Relaxed structures: BaSrAl4O8

The amount of H in BaSrAl4O8 was varied, by putting it in place of one O atom (site 2 of 3) in cells of 56, 28 and 14 atoms. In each cell the atoms and the lattice relaxed.

BaSrAl4O8 (Imm2), relaxed in optB86b-vdW (VASP):
{"group": "Imm2", "cell": {"a": 8.336, "b": 9.138, "c": 5.101}, "sites": [["Al", "8e", 0.2043, 0.3332, 0.0251], ["Ba", "2a", 0, 0, 0.9908], ["O", "4c", 0.2092, 0, 0.4158], ["O", "4d", 0, 0.3292, 0.9381], ["O", "8e", 0.2166, 0.3244, 0.3717], ["Sr", "2b", 0, 0.5, 0.5427]]}

H substituting for O (site 2 of 3) in BaSrAl4O8 (Imm2), 3.12% H, relaxed in r2SCAN (our DFT code):
56
Lattice="-8.3597 0.0019 5.1264 -8.3597 -0.0019 -5.1264 0 -9.1501 -5.1298" pbc="T T T"
O -10.19 -9.15 -8.16
O -6.418 -9.138 -8.197
Al -10.848 -7.621 -7.566
Al -5.941 -7.613 -7.53
Sr -8.356 -4.567 -7.448
O -10.756 -7.539 -5.805
O -5.971 -7.501 -5.8
O -10.721 -4.563 -5.621
O -6.018 -4.578 -5.565
O -8.385 -6.174 -5.375
O -8.37 -2.988 -5.447
Ba -8.339 -0.017 -5.095
Al -10.104 -6.103 -5.027
Al -6.681 -6.102 -4.973
Al -10.064 -3.04 -5.019
Al -6.684 -3.045 -4.999
O -14.715 -6.173 -3.272
O -10.365 -6.173 -3.272
O -10.184 -2.954 -3.259
O -6.549 -6.196 -3.223
O -1.811 -6.196 -3.223
O -6.578 -2.938 -3.244
O -10.302 -9.136 -3.071
O -6.529 -9.148 -3.033
O -4.18 -7.562 -2.885
O -4.18 -1.627 -2.885
O -12.54 -1.592 -2.832
H -12.54 -7.657 -2.69
Ba -4.18 -4.592 -2.59
Ba -12.54 -4.45 -2.506
Al -10.778 -7.611 -2.403
Al -5.871 -7.619 -2.439
Al -5.865 -1.552 -2.438
Al -10.827 -1.533 -2.445
Sr -8.364 -4.565 -2.322
O -10.749 -7.499 -0.674
O -5.963 -7.537 -0.679
O -14.363 -1.638 -0.687
O -10.716 -1.638 -0.687
O -5.995 -1.605 -0.685
O -2.364 -1.605 -0.685
O -5.999 -4.561 -0.495
O -10.701 -4.576 -0.438
O -8.349 -2.986 -0.321
O -8.335 -6.172 -0.249
Ba -8.38 -0.015 0.031
Al -6.615 -6.101 0.1
Al -10.035 -3.043 0.127
Al -6.655 -3.038 0.107
Al -10.038 -6.1 0.153
Sr -12.54 -0.088 0.186
Sr -4.18 -0.022 0.279
O -6.535 -2.952 1.867
O -10.142 -2.936 1.882
Al -10.854 -1.55 2.688
Al -5.893 -1.531 2.681

H substituting for O (site 2 of 3) in BaSrAl4O8 (Imm2), 3.12% H, relaxed in PBEsol (our DFT code):
56
Lattice="-8.2955 0.001 5.1195 -8.2955 -0.001 -5.1195 0 -9.1326 -5.1214" pbc="T T T"
O -6.468 -9.122 -8.173
O -10.055 -9.132 -8.146
Al -10.752 -7.61 -7.554
Al -5.915 -7.603 -7.523
Sr -8.294 -4.556 -7.428
O -10.682 -7.545 -5.783
O -5.907 -7.508 -5.783
O -10.667 -4.554 -5.624
O -5.93 -4.57 -5.567
O -8.299 -2.982 -5.453
O -8.314 -6.173 -5.406
Ba -8.279 -0.019 -5.11
Al -10.031 -6.091 -5.021
Al -6.613 -6.09 -4.969
Al -9.994 -3.037 -5.005
Al -6.611 -3.041 -4.987
O -14.61 -6.141 -3.256
O -10.277 -6.141 -3.256
O -6.505 -6.166 -3.207
O -1.79 -6.166 -3.207
O -10.099 -2.971 -3.236
O -6.506 -2.958 -3.223
O -10.123 -9.121 -3.053
O -6.536 -9.131 -3.026
O -4.148 -7.557 -2.904
O -12.443 -1.581 -2.853
O -4.148 -1.545 -2.881
H -12.443 -7.685 -2.738
Ba -4.148 -4.586 -2.579
Ba -12.443 -4.437 -2.503
Al -10.676 -7.602 -2.403
Al -5.839 -7.609 -2.434
Al -10.731 -1.525 -2.439
Al -5.838 -1.536 -2.427
Sr -8.297 -4.555 -2.308
O -10.684 -7.507 -0.664
O -5.909 -7.544 -0.663
O -14.243 -1.61 -0.67
O -10.643 -1.61 -0.67
O -5.953 -1.581 -0.664
O -2.342 -1.581 -0.664
O -5.924 -4.553 -0.504
O -10.661 -4.569 -0.448
O -8.277 -6.172 -0.286
O -8.292 -2.981 -0.333
Ba -8.312 -0.018 0.009
Al -6.56 -6.09 0.098
Al -9.98 -3.04 0.132
Al -6.597 -3.036 0.115
Al -9.978 -6.089 0.151
Sr -12.443 -0.078 0.189
Sr -4.148 -0.024 0.273
O -10.085 -2.957 1.897
O -6.492 -2.97 1.884
Al -10.753 -1.535 2.693
Al -5.86 -1.524 2.68

H substituting for O (site 2 of 3) in BaSrAl4O8 (Imm2), 6.25% H, spin-polarized, relaxed in r2SCAN (our DFT code):
28
Lattice="-4.2024 4.5625 -2.5292 -4.1823 -4.5585 -2.5541 -8.4355 0.032 5.1647" pbc="T T T"
Ba -8.423 -0.045 -5
O -6.28 -0.019 -3.135
O -10.285 0.028 -2.98
Al -5.796 -1.541 -2.41
Al -6.627 1.487 -2.303
O -6.041 -1.561 -0.674
O -2.159 -1.604 -0.697
O -2.344 1.628 -0.663
O -10.797 -1.581 -0.607
O -10.841 1.672 -0.637
O -6.044 1.674 -0.642
O -8.401 -2.921 -0.347
O -8.448 3.068 -0.193
Al -10.082 -3.004 0.143
Al -6.705 -2.989 0.128
Ba -8.474 -0.008 0.093
Sr -4.225 0.047 0.236
Al -10.152 3.073 0.169
Al -6.746 3.073 0.193
Sr -12.655 0.006 0.319
O -10.12 -2.898 1.896
O -10.304 2.965 1.927
O -6.616 0.044 2.147
O -10.221 0.027 2.167
O -12.533 -1.643 2.363
H -12.466 1.514 2.406
Al -10.827 -1.534 2.725
Al -10.862 1.54 2.758

H substituting for O (site 2 of 3) in BaSrAl4O8 (Imm2), 6.25% H, spin-polarized, relaxed in PBEsol (our DFT code):
28
Lattice="-4.1644 4.5549 -2.5313 -4.1486 -4.5525 -2.5524 -8.3582 0.026 5.1565" pbc="T T T"
Ba -8.335 -0.011 -5.008
O -6.262 -0.022 -3.151
O -10.151 0.018 -2.99
Al -5.761 -1.538 -2.407
Al -6.547 1.501 -2.31
O -2.1 -1.572 -0.694
O -5.987 -1.537 -0.662
O -2.329 1.604 -0.652
O -10.705 -1.565 -0.597
O -10.752 1.64 -0.63
O -5.984 1.643 -0.63
O -8.321 -2.922 -0.375
O -8.376 3.069 -0.203
Al -9.999 -3.01 0.136
Al -6.627 -2.993 0.128
Ba -8.396 -0.017 0.076
Sr -4.181 0.039 0.243
Al -10.084 3.065 0.166
Al -6.671 3.063 0.193
Sr -12.543 -0.01 0.32
O -10.019 -2.922 1.898
O -10.247 2.978 1.931
O -10.11 0.03 2.13
O -6.593 0.041 2.127
O -12.418 -1.646 2.341
H -12.404 1.468 2.417
Al -10.709 -1.531 2.714
Al -10.778 1.527 2.752

H substituting for O (site 2 of 3) in BaSrAl4O8 (Imm2), 12.5% H, relaxed in r2SCAN (our DFT code):
14
Lattice="0 0.0002 -5.2076 4.2043 -4.5712 -2.604 -4.2043 -4.5712 -2.604" pbc="T T T"
Ba 0 -9.055 -10.231
O -2.127 -6.126 -8.573
O 2.127 -6.126 -8.573
Sr 0 -4.705 -7.621
O -1.962 -4.564 -5.87
O 1.962 -4.564 -5.87
H 0 -2.977 -5.32
O 0 -6.362 -5.155
Al -1.729 -6.123 -5.082
Al 1.729 -6.123 -5.082
Al -1.754 -3.023 -5.081
Al 1.754 -3.023 -5.081
O -1.728 -2.898 -3.339
O 1.728 -2.898 -3.339

H substituting for O (site 2 of 3) in BaSrAl4O8 (Imm2), 12.5% H, relaxed in PBEsol (our DFT code):
14
Lattice="0 -0.0038 -5.212 4.1477 -4.5724 -2.6097 -4.1477 -4.5724 -2.6097" pbc="T T T"
Ba 0 -9.039 -10.271
O -2.11 -6.107 -8.572
O 2.11 -6.107 -8.572
Sr 0 -4.697 -7.6
O -2.013 -4.567 -5.889
O 2.013 -4.567 -5.889
H 0 -3.036 -5.354
O 0 -6.347 -5.203
Al -1.733 -6.121 -5.089
Al 1.733 -6.121 -5.089
Al -1.759 -3.029 -5.08
Al 1.759 -3.029 -5.08
O -1.69 -2.927 -3.327
O 1.69 -2.927 -3.327

H substituting for O (site 2 of 3) in BaSrAl4O8 (Imm2), 12.5% H, relaxed in optB86b-vdW (VASP):
14
Lattice="0 0.0049 -5.2359 4.1477 -4.5977 -2.614 -4.1477 -4.5977 -2.614" pbc="T T T"
Ba 0 -9.058 -10.315
O -2.142 -6.138 -8.607
O 2.142 -6.138 -8.607
Sr 0 -4.738 -7.644
O -2.04 -4.588 -5.901
O 2.04 -4.588 -5.901
H 0 -3.093 -5.369
O 0 -6.334 -5.179
Al -1.746 -6.144 -5.102
Al 1.746 -6.144 -5.102
Al -1.753 -3.042 -5.102
Al 1.753 -3.042 -5.102
O -1.695 -2.938 -3.341
O 1.695 -2.938 -3.341
